Relaxed structures from a DFT study of Ta(NH2)Cp(CO)3 adsorbed on N-terminated ε-TaN(10-11)

They can include metastable forms and reference structures, such as a clean host or a free molecule. Learned potentials proposed many of the starting structures, and made any amorphous part.

A slab (C8H7N85O3Ta85), relaxed in rev-vdW-DF2 with the first 98 atoms held:
188
Lattice="14.9646 0 0 -5.2147 13.088 0 0 0 27.5" pbc="T T F"
N 11.251 1.442 6
N 1.955 3.312 6
N 7.623 5.182 6
N -1.673 7.051 6
N 3.996 8.921 6
N 9.664 10.791 6
N 0.368 12.661 6
Ta 7.607 0.112 6.553
Ta 13.276 1.981 6.553
Ta 3.98 3.851 6.553
Ta 9.648 5.721 6.553
Ta 0.352 7.59 6.553
Ta 6.02 9.46 6.553
Ta -3.276 11.33 6.553
N 3.023 0.073 6.961
Ta 1.599 1.541 6.961
N 8.692 1.943 6.961
Ta 7.267 3.411 6.961
N -0.604 3.812 6.961
Ta -2.029 5.281 6.961
N 5.064 5.682 6.961
Ta 3.64 7.15 6.961
N 10.732 7.552 6.961
Ta 9.308 9.02 6.961
N 1.436 9.422 6.961
Ta 0.012 10.89 6.961
N 7.105 11.291 6.961
Ta 5.68 12.76 6.961
Ta 4.886 1.101 7.369
Ta 10.555 2.971 7.369
Ta 1.259 4.841 7.369
Ta 6.927 6.711 7.369
Ta -2.369 8.58 7.369
Ta 3.3 10.45 7.369
Ta 8.968 12.32 7.369
N -0.182 1.239 7.922
N 5.487 3.109 7.922
N 11.155 4.979 7.922
N 1.859 6.848 7.922
N 7.527 8.718 7.922
N -1.769 10.588 7.922
N 3.9 12.457 7.922
N 6.716 0.673 8.447
N 12.385 2.542 8.447
N 3.089 4.412 8.447
N 8.757 6.282 8.447
N -0.539 8.151 8.447
N 5.129 10.021 8.447
N -4.167 11.891 8.447
Ta 8.741 1.212 9
Ta -0.555 3.081 9
Ta 5.113 4.951 9
Ta 10.782 6.821 9
Ta 1.486 8.69 9
Ta 7.154 10.56 9
Ta -2.142 12.43 9
Ta 12.029 0.772 9.408
N 4.157 1.173 9.408
Ta 2.733 2.641 9.408
N 9.826 3.043 9.408
Ta 8.401 4.511 9.408
N 0.529 4.912 9.408
Ta -0.895 6.381 9.408
N 6.198 6.782 9.408
Ta 4.773 8.251 9.408
N -3.098 8.652 9.408
Ta 10.442 10.12 9.408
N 2.57 10.521 9.408
Ta 1.146 11.99 9.408
N 8.239 12.391 9.408
Ta 0.352 0.332 9.816
Ta 6.02 2.201 9.816
Ta 11.689 4.071 9.816
Ta 2.393 5.941 9.816
Ta 8.061 7.811 9.816
Ta -1.235 9.68 9.816
Ta 4.433 11.55 9.816
N 10.248 0.469 10.369
N 0.952 2.339 10.369
N 6.62 4.209 10.369
N 12.289 6.078 10.369
N 2.993 7.948 10.369
N 8.661 9.818 10.369
N -0.635 11.688 10.369
N 7.85 1.772 10.894
N -1.446 3.642 10.894
N 4.223 5.512 10.894
N 9.891 7.382 10.894
N 0.595 9.251 10.894
N 6.263 11.121 10.894
N -3.033 12.991 10.894
Ta 4.206 0.442 11.447
Ta 9.875 2.312 11.447
Ta 0.579 4.181 11.447
Ta 6.247 6.051 11.447
Ta -3.049 7.921 11.447
Ta 2.619 9.79 11.447
Ta 8.288 11.66 11.447
Ta 3.889 3.739 11.848
N 10.955 4.148 11.849
Ta 9.518 5.593 11.824
N 1.667 5.992 11.842
Ta 0.264 7.479 11.836
N 7.328 7.889 11.837
Ta 5.911 9.348 11.847
Ta 7.521 0 11.859
N 14.599 0.383 11.859
Ta 13.199 1.87 11.858
N 5.306 2.27 11.864
N -1.966 9.738 11.873
Ta -3.375 11.213 11.863
N 3.713 11.611 11.852
Ta 1.494 1.425 12.258
Ta 7.158 3.314 12.277
Ta 12.842 5.166 12.311
Ta 3.529 7.035 12.257
Ta 9.186 8.917 12.265
Ta -0.116 10.776 12.272
Ta 5.572 12.647 12.261
N 11.394 1.581 12.807
N 2.108 3.434 12.785
N 7.719 5.318 12.764
N -1.519 7.213 12.765
N 4.125 9.053 12.793
N 9.801 10.905 12.809
N 0.514 12.796 12.8
N 3.321 0.964 13.313
N 5.332 6.577 13.321
N 10.98 8.424 13.34
N 1.714 10.338 13.32
N 7.39 12.176 13.33
N 8.973 2.843 13.413
N -0.273 4.692 13.474
Ta 5.394 1.614 13.936
Ta 11.006 3.46 13.938
Ta 1.818 5.309 13.903
Ta 7.362 7.231 13.898
Ta 3.785 10.945 13.933
Ta 9.499 12.767 13.932
Ta -1.862 9.018 13.952
Ta 1.383 8.525 14.22
Ta 8.579 0.993 14.267
N 0.853 1.468 14.327
Ta -0.6 2.831 14.339
N 6.409 3.438 14.317
Ta 4.936 4.789 14.272
Ta 10.488 6.601 14.295
N 2.841 7.122 14.321
N 8.461 9.056 14.318
Ta 6.95 10.394 14.274
N -0.847 10.901 14.322
Ta -2.317 12.272 14.26
N 4.872 12.726 14.325
N 12.139 5.271 14.353
Ta 11.961 0.679 14.559
Ta 2.685 2.582 14.584
Ta 4.681 8.228 14.597
Ta 10.354 9.989 14.636
Ta 1.061 11.964 14.596
Ta 8.287 4.496 14.675
Ta -0.962 6.42 14.713
N 8.701 6.41 15.13
N -0.311 8.264 15.133
N 6.824 0.689 15.155
N 3.18 4.424 15.165
N 5.204 10.05 15.171
N -4.036 11.845 15.159
N 12.412 2.57 15.291
C -2.902 7.5 15.52
O -3.049 8.905 15.787
C 10.233 4.297 15.855
C 12.967 3.379 16.254
O -0.728 3.048 16.461
O 9.068 3.942 16.463
Ta 11.948 5.415 16.585
N -0.621 5.686 16.614
H -0.233 4.773 16.884
H -0.332 6.41 17.275
H 9.221 6.044 17.79
H 11.051 8.031 18.023
C 10.236 5.946 18.164
C 11.197 6.986 18.281
H 10.381 3.756 18.592
C 10.858 4.731 18.589
C -2.556 6.417 18.753
C 12.201 5.021 18.949
H -1.637 6.966 18.94
H 12.943 4.305 19.292

A slab (C8H7N85O3Ta85), relaxed in rev-vdW-DF2 with the first 98 atoms held:
188
Lattice="14.9646 0 0 -5.2147 13.088 0 0 0 27.5" pbc="T T F"
N 11.251 1.442 6
N 1.955 3.312 6
N 7.623 5.182 6
N -1.673 7.051 6
N 3.996 8.921 6
N 9.664 10.791 6
N 0.368 12.661 6
Ta 7.607 0.112 6.553
Ta 13.276 1.981 6.553
Ta 3.98 3.851 6.553
Ta 9.648 5.721 6.553
Ta 0.352 7.59 6.553
Ta 6.02 9.46 6.553
Ta -3.276 11.33 6.553
N 3.023 0.073 6.961
Ta 1.599 1.541 6.961
N 8.692 1.943 6.961
Ta 7.267 3.411 6.961
N -0.604 3.812 6.961
Ta -2.029 5.281 6.961
N 5.064 5.682 6.961
Ta 3.64 7.15 6.961
N 10.732 7.552 6.961
Ta 9.308 9.02 6.961
N 1.436 9.422 6.961
Ta 0.012 10.89 6.961
N 7.105 11.291 6.961
Ta 5.68 12.76 6.961
Ta 4.886 1.101 7.369
Ta 10.555 2.971 7.369
Ta 1.259 4.841 7.369
Ta 6.927 6.711 7.369
Ta -2.369 8.58 7.369
Ta 3.3 10.45 7.369
Ta 8.968 12.32 7.369
N -0.182 1.239 7.922
N 5.487 3.109 7.922
N 11.155 4.979 7.922
N 1.859 6.848 7.922
N 7.527 8.718 7.922
N -1.769 10.588 7.922
N 3.9 12.457 7.922
N 6.716 0.673 8.447
N 12.385 2.542 8.447
N 3.089 4.412 8.447
N 8.757 6.282 8.447
N -0.539 8.151 8.447
N 5.129 10.021 8.447
N -4.167 11.891 8.447
Ta 8.741 1.212 9
Ta -0.555 3.081 9
Ta 5.113 4.951 9
Ta 10.782 6.821 9
Ta 1.486 8.69 9
Ta 7.154 10.56 9
Ta -2.142 12.43 9
Ta 12.029 0.772 9.408
N 4.157 1.173 9.408
Ta 2.733 2.641 9.408
N 9.826 3.043 9.408
Ta 8.401 4.511 9.408
N 0.529 4.912 9.408
Ta -0.895 6.381 9.408
N 6.198 6.782 9.408
Ta 4.773 8.251 9.408
N -3.098 8.652 9.408
Ta 10.442 10.12 9.408
N 2.57 10.521 9.408
Ta 1.146 11.99 9.408
N 8.239 12.391 9.408
Ta 0.352 0.332 9.816
Ta 6.02 2.201 9.816
Ta 11.689 4.071 9.816
Ta 2.393 5.941 9.816
Ta 8.061 7.811 9.816
Ta -1.235 9.68 9.816
Ta 4.433 11.55 9.816
N 10.248 0.469 10.369
N 0.952 2.339 10.369
N 6.62 4.209 10.369
N 12.289 6.078 10.369
N 2.993 7.948 10.369
N 8.661 9.818 10.369
N -0.635 11.688 10.369
N 7.85 1.772 10.894
N -1.446 3.642 10.894
N 4.223 5.512 10.894
N 9.891 7.382 10.894
N 0.595 9.251 10.894
N 6.263 11.121 10.894
N -3.033 12.991 10.894
Ta 4.206 0.442 11.447
Ta 9.875 2.312 11.447
Ta 0.579 4.181 11.447
Ta 6.247 6.051 11.447
Ta -3.049 7.921 11.447
Ta 2.619 9.79 11.447
Ta 8.288 11.66 11.447
Ta 3.889 3.739 11.848
N 10.955 4.148 11.849
Ta 9.518 5.593 11.824
N 1.667 5.992 11.842
Ta 0.264 7.479 11.836
N 7.328 7.889 11.837
Ta 5.911 9.348 11.847
Ta 7.521 0 11.859
N 14.599 0.383 11.859
Ta 13.199 1.87 11.858
N 5.306 2.27 11.864
N -1.966 9.738 11.873
Ta -3.375 11.212 11.863
N 3.713 11.611 11.852
Ta 1.494 1.425 12.258
Ta 7.157 3.314 12.277
Ta 12.842 5.165 12.311
Ta 3.529 7.035 12.257
Ta 9.187 8.917 12.265
Ta -0.116 10.776 12.272
Ta 5.572 12.647 12.26
N 11.394 1.581 12.807
N 2.108 3.434 12.785
N 7.719 5.318 12.764
N -1.52 7.213 12.765
N 4.125 9.053 12.793
N 9.801 10.905 12.809
N 0.514 12.796 12.8
N 3.321 0.964 13.313
N 5.332 6.577 13.321
N 10.98 8.424 13.341
N 1.714 10.338 13.32
N 7.39 12.176 13.33
N 8.973 2.843 13.413
N -0.273 4.691 13.473
Ta 5.394 1.614 13.936
Ta 11.006 3.459 13.939
Ta 1.818 5.309 13.903
Ta 7.362 7.232 13.898
Ta 3.785 10.945 13.933
Ta 9.499 12.767 13.932
Ta -1.863 9.017 13.953
Ta 1.382 8.525 14.22
Ta 8.579 0.993 14.267
N 0.853 1.467 14.327
Ta -0.6 2.831 14.338
N 6.409 3.439 14.317
Ta 4.936 4.789 14.272
Ta 10.49 6.6 14.296
N 2.84 7.122 14.321
N 8.461 9.056 14.318
Ta 6.95 10.394 14.274
N -0.847 10.901 14.322
Ta -2.317 12.271 14.26
N 4.872 12.726 14.325
N 12.139 5.27 14.354
Ta 11.961 0.679 14.559
Ta 2.685 2.582 14.584
Ta 4.681 8.228 14.597
Ta 10.353 9.988 14.636
Ta 1.061 11.964 14.596
Ta 8.287 4.497 14.674
Ta -0.963 6.42 14.714
N 8.702 6.41 15.13
N -0.311 8.264 15.133
N 6.824 0.689 15.155
N 3.18 4.424 15.165
N 5.204 10.05 15.171
N -4.036 11.844 15.159
N 12.412 2.569 15.29
C -2.902 7.5 15.522
O -3.049 8.905 15.788
C 10.233 4.298 15.855
C 12.968 3.377 16.254
O -0.728 3.046 16.461
O 9.067 3.947 16.463
Ta 11.949 5.411 16.587
N -0.621 5.685 16.614
H -0.231 4.774 16.884
H -0.33 6.411 17.273
H 9.242 6.12 17.775
H 11.145 8.035 18.058
C 10.249 5.979 18.159
C 11.248 6.98 18.301
H 10.305 3.78 18.561
C 10.82 4.736 18.575
C -2.534 6.359 18.779
C 12.169 4.969 18.95
H -1.597 6.868 18.987
H 12.88 4.221 19.291

A slab (C8H7N85O3Ta85), relaxed in rev-vdW-DF2 with the first 98 atoms held:
188
Lattice="14.9646 0 0 -5.2147 13.088 0 0 0 27.5" pbc="T T F"
N 11.251 1.442 6
N 1.955 3.312 6
N 7.623 5.182 6
N -1.673 7.051 6
N 3.996 8.921 6
N 9.664 10.791 6
N 0.368 12.661 6
Ta 7.607 0.112 6.553
Ta 13.276 1.981 6.553
Ta 3.98 3.851 6.553
Ta 9.648 5.721 6.553
Ta 0.352 7.59 6.553
Ta 6.02 9.46 6.553
Ta -3.276 11.33 6.553
N 3.023 0.073 6.961
Ta 1.599 1.541 6.961
N 8.692 1.943 6.961
Ta 7.267 3.411 6.961
N -0.604 3.812 6.961
Ta -2.029 5.281 6.961
N 5.064 5.682 6.961
Ta 3.64 7.15 6.961
N 10.732 7.552 6.961
Ta 9.308 9.02 6.961
N 1.436 9.422 6.961
Ta 0.012 10.89 6.961
N 7.105 11.291 6.961
Ta 5.68 12.76 6.961
Ta 4.886 1.101 7.369
Ta 10.555 2.971 7.369
Ta 1.259 4.841 7.369
Ta 6.927 6.711 7.369
Ta -2.369 8.58 7.369
Ta 3.3 10.45 7.369
Ta 8.968 12.32 7.369
N -0.182 1.239 7.922
N 5.487 3.109 7.922
N 11.155 4.979 7.922
N 1.859 6.848 7.922
N 7.527 8.718 7.922
N -1.769 10.588 7.922
N 3.9 12.457 7.922
N 6.716 0.673 8.447
N 12.385 2.542 8.447
N 3.089 4.412 8.447
N 8.757 6.282 8.447
N -0.539 8.151 8.447
N 5.129 10.021 8.447
N -4.167 11.891 8.447
Ta 8.741 1.212 9
Ta -0.555 3.081 9
Ta 5.113 4.951 9
Ta 10.782 6.821 9
Ta 1.486 8.69 9
Ta 7.154 10.56 9
Ta -2.142 12.43 9
Ta 12.029 0.772 9.408
N 4.157 1.173 9.408
Ta 2.733 2.641 9.408
N 9.826 3.043 9.408
Ta 8.401 4.511 9.408
N 0.529 4.912 9.408
Ta -0.895 6.381 9.408
N 6.198 6.782 9.408
Ta 4.773 8.251 9.408
N -3.098 8.652 9.408
Ta 10.442 10.12 9.408
N 2.57 10.521 9.408
Ta 1.146 11.99 9.408
N 8.239 12.391 9.408
Ta 0.352 0.332 9.816
Ta 6.02 2.201 9.816
Ta 11.689 4.071 9.816
Ta 2.393 5.941 9.816
Ta 8.061 7.811 9.816
Ta -1.235 9.68 9.816
Ta 4.433 11.55 9.816
N 10.248 0.469 10.369
N 0.952 2.339 10.369
N 6.62 4.209 10.369
N 12.289 6.078 10.369
N 2.993 7.948 10.369
N 8.661 9.818 10.369
N -0.635 11.688 10.369
N 7.85 1.772 10.894
N -1.446 3.642 10.894
N 4.223 5.512 10.894
N 9.891 7.382 10.894
N 0.595 9.251 10.894
N 6.263 11.121 10.894
N -3.033 12.991 10.894
Ta 4.206 0.442 11.447
Ta 9.875 2.312 11.447
Ta 0.579 4.181 11.447
Ta 6.247 6.051 11.447
Ta -3.049 7.921 11.447
Ta 2.619 9.79 11.447
Ta 8.288 11.66 11.447
Ta 3.88 3.738 11.846
N 10.95 4.149 11.839
Ta 9.514 5.596 11.824
N 1.666 5.996 11.84
Ta 0.259 7.479 11.845
N 7.331 7.886 11.842
Ta 5.917 9.35 11.85
Ta 7.521 0.001 11.862
N 14.605 0.371 11.858
Ta 13.202 1.859 11.855
N 5.299 2.27 11.862
N -1.966 9.739 11.876
Ta -3.376 11.211 11.867
N 3.718 11.617 11.861
Ta 1.507 1.408 12.25
Ta 7.15 3.308 12.266
Ta 12.837 5.181 12.29
Ta 3.528 7.037 12.257
Ta 9.187 8.912 12.268
Ta -0.113 10.774 12.274
Ta 5.585 12.66 12.285
N 11.417 1.579 12.816
N 2.094 3.432 12.784
N 7.715 5.314 12.759
N -1.518 7.211 12.794
N 4.13 9.055 12.795
N 9.798 10.9 12.818
N 0.512 12.793 12.801
N 3.321 0.96 13.314
N 5.331 6.577 13.32
N 10.985 8.417 13.348
N 1.718 10.328 13.328
N 8.973 2.835 13.391
N -0.276 4.739 13.409
N 7.388 12.197 13.386
Ta 5.384 1.608 13.935
Ta 11.034 3.467 13.882
Ta 1.806 5.314 13.905
Ta 7.368 7.215 13.909
Ta 3.791 10.957 13.938
Ta 9.495 12.761 13.943
Ta -1.855 9.027 13.958
Ta -0.563 2.862 14.158
Ta 1.365 8.511 14.239
Ta 8.561 1.007 14.273
N 0.848 1.454 14.319
N 6.396 3.427 14.303
Ta 4.93 4.792 14.271
N 12.085 5.263 14.347
Ta 10.49 6.603 14.314
N 2.834 7.122 14.321
N 8.471 9.032 14.324
Ta 6.961 10.378 14.271
N -0.84 10.897 14.327
Ta -2.314 12.268 14.265
N 4.853 12.766 14.343
Ta 2.666 2.59 14.586
Ta 8.264 4.467 14.64
Ta 4.684 8.223 14.596
Ta 10.358 9.989 14.642
Ta 1.065 11.962 14.598
Ta 11.954 0.72 14.67
Ta -1.047 6.405 14.755
N 12.639 2.68 15.095
N 8.705 6.367 15.148
N 6.804 0.688 15.161
N 3.182 4.425 15.164
N -0.325 8.227 15.16
N 5.215 10.047 15.162
N -4.034 11.844 15.166
C -2.886 7.483 15.522
C 10.156 4.114 15.842
O -3.039 8.881 15.794
C 12.094 2.796 16.393
O 8.991 3.714 16.389
H -0.28 4.209 16.358
N -0.8 5.098 16.444
Ta 11.862 5.068 16.606
O 11.693 1.64 16.793
H -0.412 5.546 17.281
H 9.144 5.691 17.87
H 10.949 7.698 17.945
C 10.171 5.616 18.215
C 11.121 6.667 18.241
H 10.368 3.44 18.703
C 10.817 4.429 18.666
C 12.359 6.134 18.702
H -1.686 6.701 18.824
C 12.168 4.748 18.97
H 12.924 4.048 19.315

A slab (C8H7N85O3Ta85), relaxed in rev-vdW-DF2 with the first 98 atoms held:
188
Lattice="14.9646 0 0 -5.2147 13.088 0 0 0 27.5" pbc="T T F"
N 11.251 1.442 6
N 1.955 3.312 6
N 7.623 5.182 6
N -1.673 7.051 6
N 3.996 8.921 6
N 9.664 10.791 6
N 0.368 12.661 6
Ta 7.607 0.112 6.553
Ta 13.276 1.981 6.553
Ta 3.98 3.851 6.553
Ta 9.648 5.721 6.553
Ta 0.352 7.59 6.553
Ta 6.02 9.46 6.553
Ta -3.276 11.33 6.553
N 3.023 0.073 6.961
Ta 1.599 1.541 6.961
N 8.692 1.943 6.961
Ta 7.267 3.411 6.961
N -0.604 3.812 6.961
Ta -2.029 5.281 6.961
N 5.064 5.682 6.961
Ta 3.64 7.15 6.961
N 10.732 7.552 6.961
Ta 9.308 9.02 6.961
N 1.436 9.422 6.961
Ta 0.012 10.89 6.961
N 7.105 11.291 6.961
Ta 5.68 12.76 6.961
Ta 4.886 1.101 7.369
Ta 10.555 2.971 7.369
Ta 1.259 4.841 7.369
Ta 6.927 6.711 7.369
Ta -2.369 8.58 7.369
Ta 3.3 10.45 7.369
Ta 8.968 12.32 7.369
N -0.182 1.239 7.922
N 5.487 3.109 7.922
N 11.155 4.979 7.922
N 1.859 6.848 7.922
N 7.527 8.718 7.922
N -1.769 10.588 7.922
N 3.9 12.457 7.922
N 6.716 0.673 8.447
N 12.385 2.542 8.447
N 3.089 4.412 8.447
N 8.757 6.282 8.447
N -0.539 8.151 8.447
N 5.129 10.021 8.447
N -4.167 11.891 8.447
Ta 8.741 1.212 9
Ta -0.555 3.081 9
Ta 5.113 4.951 9
Ta 10.782 6.821 9
Ta 1.486 8.69 9
Ta 7.154 10.56 9
Ta -2.142 12.43 9
Ta 12.029 0.772 9.408
N 4.157 1.173 9.408
Ta 2.733 2.641 9.408
N 9.826 3.043 9.408
Ta 8.401 4.511 9.408
N 0.529 4.912 9.408
Ta -0.895 6.381 9.408
N 6.198 6.782 9.408
Ta 4.773 8.251 9.408
N -3.098 8.652 9.408
Ta 10.442 10.12 9.408
N 2.57 10.521 9.408
Ta 1.146 11.99 9.408
N 8.239 12.391 9.408
Ta 0.352 0.332 9.816
Ta 6.02 2.201 9.816
Ta 11.689 4.071 9.816
Ta 2.393 5.941 9.816
Ta 8.061 7.811 9.816
Ta -1.235 9.68 9.816
Ta 4.433 11.55 9.816
N 10.248 0.469 10.369
N 0.952 2.339 10.369
N 6.62 4.209 10.369
N 12.289 6.078 10.369
N 2.993 7.948 10.369
N 8.661 9.818 10.369
N -0.635 11.688 10.369
N 7.85 1.772 10.894
N -1.446 3.642 10.894
N 4.223 5.512 10.894
N 9.891 7.382 10.894
N 0.595 9.251 10.894
N 6.263 11.121 10.894
N -3.033 12.991 10.894
Ta 4.206 0.442 11.447
Ta 9.875 2.312 11.447
Ta 0.579 4.181 11.447
Ta 6.247 6.051 11.447
Ta -3.049 7.921 11.447
Ta 2.619 9.79 11.447
Ta 8.288 11.66 11.447
Ta 13.196 1.861 11.845
Ta 3.882 3.737 11.85
Ta 9.521 5.591 11.823
N 1.665 5.996 11.845
Ta 0.26 7.478 11.843
N 7.329 7.886 11.837
Ta 5.913 9.348 11.846
Ta 7.52 0.001 11.859
N 14.605 0.379 11.855
N 5.301 2.271 11.865
N 10.953 4.142 11.866
N -1.962 9.737 11.871
Ta -3.372 11.211 11.861
N 3.712 11.612 11.855
Ta 1.494 1.42 12.257
Ta 7.158 3.308 12.275
Ta 12.83 5.173 12.308
Ta 3.529 7.036 12.256
Ta 9.185 8.916 12.264
Ta -0.111 10.774 12.272
Ta 5.574 12.645 12.264
N 11.404 1.572 12.802
N 2.094 3.436 12.79
N 7.724 5.313 12.761
N -1.52 7.206 12.783
N 4.128 9.054 12.792
N 9.802 10.906 12.805
N 0.512 12.796 12.801
N 3.314 0.963 13.317
N 5.33 6.575 13.318
N 10.981 8.428 13.334
N 1.718 10.331 13.326
N 7.392 12.172 13.323
N 8.988 2.845 13.432
N -0.295 4.725 13.424
Ta 5.381 1.611 13.936
Ta 1.798 5.323 13.914
Ta 7.36 7.224 13.9
Ta -1.852 9.015 13.948
Ta 3.788 10.95 13.935
Ta 9.499 12.766 13.929
Ta 11.069 3.452 13.98
Ta -0.671 2.847 14.216
Ta 1.374 8.514 14.234
Ta 8.572 0.998 14.271
N 0.814 1.486 14.32
N 6.401 3.433 14.316
Ta 4.928 4.792 14.273
Ta 10.481 6.607 14.287
N 2.837 7.124 14.319
N 8.466 9.05 14.32
Ta 6.955 10.389 14.27
N -0.836 10.893 14.323
Ta -2.308 12.265 14.258
N 4.866 12.747 14.321
N 12.113 5.286 14.392
Ta 11.994 0.702 14.582
Ta 2.667 2.591 14.589
Ta 4.685 8.225 14.594
Ta 10.358 9.999 14.624
Ta 1.066 11.963 14.596
Ta 8.248 4.484 14.671
Ta -0.983 6.396 14.736
N 12.585 2.527 15.132
N 8.696 6.394 15.131
N 6.815 0.69 15.156
N 3.176 4.425 15.167
N -0.318 8.231 15.152
N 5.208 10.048 15.166
N -4.029 11.852 15.155
C -2.895 7.542 15.502
O -3.029 8.937 15.768
C 10.223 4.261 15.891
O 9.044 3.892 16.447
N -0.884 5.364 16.605
H -0.51 4.412 16.681
Ta 11.797 5.534 16.677
H -0.437 5.914 17.347
H 10.271 8.16 17.329
C 12.044 3.48 17.368
H 8.919 5.892 17.787
C 10.65 7.294 17.861
O 12.024 2.494 17.967
C 9.925 6.115 18.131
C 11.961 7.163 18.424
H -2.216 7.91 18.359
C 10.768 5.248 18.874
C 12.028 5.896 19.06
H 10.488 4.266 19.243
H -2.08 5.482 19.586
